Relaxed structures from a DFT study of HCl adsorbed on Al/Ni-terminated NiAl(110) precovered with 8.5 O per nm²

They can include metastable forms and reference structures, such as a clean host or a free molecule. Learned potentials proposed many of the starting structures, and made any amorphous part.

A slab (Al32ClHNi32O8), relaxed in rev-vdW-DF2 with the first 32 atoms held:
74
Lattice="9.9787 0 0 -3.3262 9.408 0 0 0 22.5" pbc="T T F"
Ni 0 0 6
Al 2.495 0 6
Ni 4.989 0 6
Al 7.484 0 6
Al -0.832 2.352 6
Ni 1.663 2.352 6
Al 4.158 2.352 6
Ni 6.652 2.352 6
Ni -1.663 4.704 6
Al 0.832 4.704 6
Ni 3.326 4.704 6
Al 5.821 4.704 6
Al -2.495 7.056 6
Ni 0 7.056 6
Al 2.495 7.056 6
Ni 4.989 7.056 6
Al 0.832 1.176 8.037
Ni 3.326 1.176 8.037
Al 5.821 1.176 8.037
Ni 8.316 1.176 8.037
Ni 0 3.528 8.037
Al 2.495 3.528 8.037
Ni 4.989 3.528 8.037
Al 7.484 3.528 8.037
Al -0.832 5.88 8.037
Ni 1.663 5.88 8.037
Al 4.158 5.88 8.037
Ni 6.653 5.88 8.037
Ni -1.663 8.232 8.037
Al 0.832 8.232 8.037
Ni 3.326 8.232 8.037
Al 5.821 8.232 8.037
Al 2.466 0.023 10.014
Al 7.461 0.016 10.011
Al 4.124 2.376 10.023
Al 9.111 2.372 10.023
Al 0.8 4.727 10.015
Al 5.789 4.724 10.015
Al 2.464 7.084 10.023
Al 7.447 7.083 10.019
Ni 4.965 0.025 10.091
Ni 9.953 0.026 10.099
Ni 1.634 2.373 10.087
Ni 6.621 2.367 10.091
Ni 3.297 4.725 10.087
Ni 8.284 4.725 10.091
Ni -0.03 7.079 10.091
Ni 4.957 7.071 10.099
Ni 3.144 1.295 11.88
Ni 8.126 1.28 11.877
Ni -0.169 3.651 11.874
Ni 4.816 3.66 11.88
Ni 1.491 5.999 11.875
Ni 6.474 6.003 11.879
Ni -1.838 8.36 11.879
Ni 3.166 8.376 11.877
Al 0.699 1.246 12.433
Al 5.703 1.259 12.438
Al 2.388 3.603 12.434
Al 7.379 3.602 12.432
Al -0.937 5.955 12.415
Al 4.049 5.981 12.433
Al 0.727 8.306 12.432
Al 5.798 8.248 12.695
O 4.313 0.472 13.227
O 0.993 2.821 13.218
O 5.982 2.832 13.227
O 2.662 5.179 13.218
O 7.657 5.175 13.223
O -0.664 7.52 13.223
O 9.268 0.517 13.26
O 4.266 7.554 13.26
Cl 6.77 7.561 15.286
H 5.795 8.247 15.796

A slab (Al32ClHNi32O8), relaxed in rev-vdW-DF2 with the first 32 atoms held:
74
Lattice="9.9787 0 0 -3.3262 9.408 0 0 0 22.5" pbc="T T F"
Ni 0 0 6
Al 2.495 0 6
Ni 4.989 0 6
Al 7.484 0 6
Al -0.832 2.352 6
Ni 1.663 2.352 6
Al 4.158 2.352 6
Ni 6.652 2.352 6
Ni -1.663 4.704 6
Al 0.832 4.704 6
Ni 3.326 4.704 6
Al 5.821 4.704 6
Al -2.495 7.056 6
Ni 0 7.056 6
Al 2.495 7.056 6
Ni 4.989 7.056 6
Al 0.832 1.176 8.037
Ni 3.326 1.176 8.037
Al 5.821 1.176 8.037
Ni 8.316 1.176 8.037
Ni 0 3.528 8.037
Al 2.495 3.528 8.037
Ni 4.989 3.528 8.037
Al 7.484 3.528 8.037
Al -0.832 5.88 8.037
Ni 1.663 5.88 8.037
Al 4.158 5.88 8.037
Ni 6.653 5.88 8.037
Ni -1.663 8.232 8.037
Al 0.832 8.232 8.037
Ni 3.326 8.232 8.037
Al 5.821 8.232 8.037
Al 4.135 2.345 9.998
Al 9.118 2.379 10.03
Al 5.822 4.697 9.968
Ni 4.957 7.045 10.037
Al -2.491 7.085 10.018
Al 2.493 7.055 9.999
Al 2.46 0.02 10.055
Al 7.449 0.003 10.05
Ni 6.622 2.344 10.08
Ni 1.653 2.405 10.121
Ni -1.652 4.716 10.129
Al 0.816 4.733 10.068
Ni 3.305 4.722 10.052
Ni 0.011 7.088 10.126
Ni 1.652 9.383 10.119
Ni 9.92 0.028 10.159
Ni 4.905 3.563 11.792
Ni 6.561 5.934 11.775
Ni 8.325 1.181 11.932
Ni 3.249 1.299 11.903
Ni -0.119 3.582 11.934
Ni 1.626 6.028 11.906
Ni 3.202 8.217 11.905
Ni -1.884 8.352 11.985
Al 0.767 1.226 12.239
Al 5.712 8.251 12.245
Al 5.782 1.238 12.349
Al 2.439 3.592 12.402
Al -0.94 5.95 12.379
Al 0.765 8.278 12.493
Al 4.341 5.794 13.04
Al 7.159 3.75 13.095
O 4.439 0.459 13.23
O -0.641 7.482 13.249
O 7.09 2.011 13.29
O 1.16 2.655 13.26
O 2.737 5.128 13.274
O 4.456 7.527 13.311
O -1.275 4.507 13.361
O 5.714 4.731 13.467
H 0.47 1.994 14.808
Cl -0.121 1.002 15.452

A slab (Al32ClHNi32O8), relaxed in rev-vdW-DF2 with the first 32 atoms held:
74
Lattice="9.9787 0 0 -3.3262 9.408 0 0 0 22.5" pbc="T T F"
Ni 0 0 6
Al 2.495 0 6
Ni 4.989 0 6
Al 7.484 0 6
Al -0.832 2.352 6
Ni 1.663 2.352 6
Al 4.158 2.352 6
Ni 6.652 2.352 6
Ni -1.663 4.704 6
Al 0.832 4.704 6
Ni 3.326 4.704 6
Al 5.821 4.704 6
Al -2.495 7.056 6
Ni 0 7.056 6
Al 2.495 7.056 6
Ni 4.989 7.056 6
Al 0.832 1.176 8.037
Ni 3.326 1.176 8.037
Al 5.821 1.176 8.037
Ni 8.316 1.176 8.037
Ni 0 3.528 8.037
Al 2.495 3.528 8.037
Ni 4.989 3.528 8.037
Al 7.484 3.528 8.037
Al -0.832 5.88 8.037
Ni 1.663 5.88 8.037
Al 4.158 5.88 8.037
Ni 6.653 5.88 8.037
Ni -1.663 8.232 8.037
Al 0.832 8.232 8.037
Ni 3.326 8.232 8.037
Al 5.821 8.232 8.037
Al 4.135 2.352 10.007
Al 9.112 2.379 10.029
Al 5.825 4.693 9.966
Ni 4.957 7.043 10.037
Al -2.497 7.086 10.027
Al 2.492 7.055 9.999
Al 2.456 0.024 10.057
Al 7.446 0 10.05
Ni 6.62 2.336 10.078
Ni 1.649 2.408 10.13
Ni -1.647 4.724 10.105
Al 0.82 4.736 10.063
Ni 3.307 4.724 10.053
Ni 0.007 7.092 10.126
Ni 1.647 9.384 10.115
Ni 9.917 0.031 10.155
Ni 4.915 3.582 11.803
Ni 6.54 5.919 11.78
Ni 8.316 1.179 11.934
Ni 3.238 1.308 11.906
Ni -0.134 3.599 11.92
Ni 1.62 6.029 11.907
Ni 3.196 8.215 11.905
Ni -1.896 8.37 11.992
Al 5.704 8.249 12.243
Al 0.751 1.241 12.252
Al 5.776 1.248 12.339
Al 2.42 3.583 12.413
Al -0.947 5.978 12.351
Al 0.763 8.283 12.492
Al 4.336 5.783 13.062
O 4.434 0.467 13.222
Al 7.15 3.735 13.248
O -0.649 7.496 13.247
O 7.08 1.995 13.307
O 1.117 2.673 13.276
O -1.299 4.541 13.329
O 2.727 5.123 13.276
O 4.449 7.519 13.309
O 5.702 4.717 13.52
H 0.236 2.721 14.848
Cl -0.568 2.509 15.876
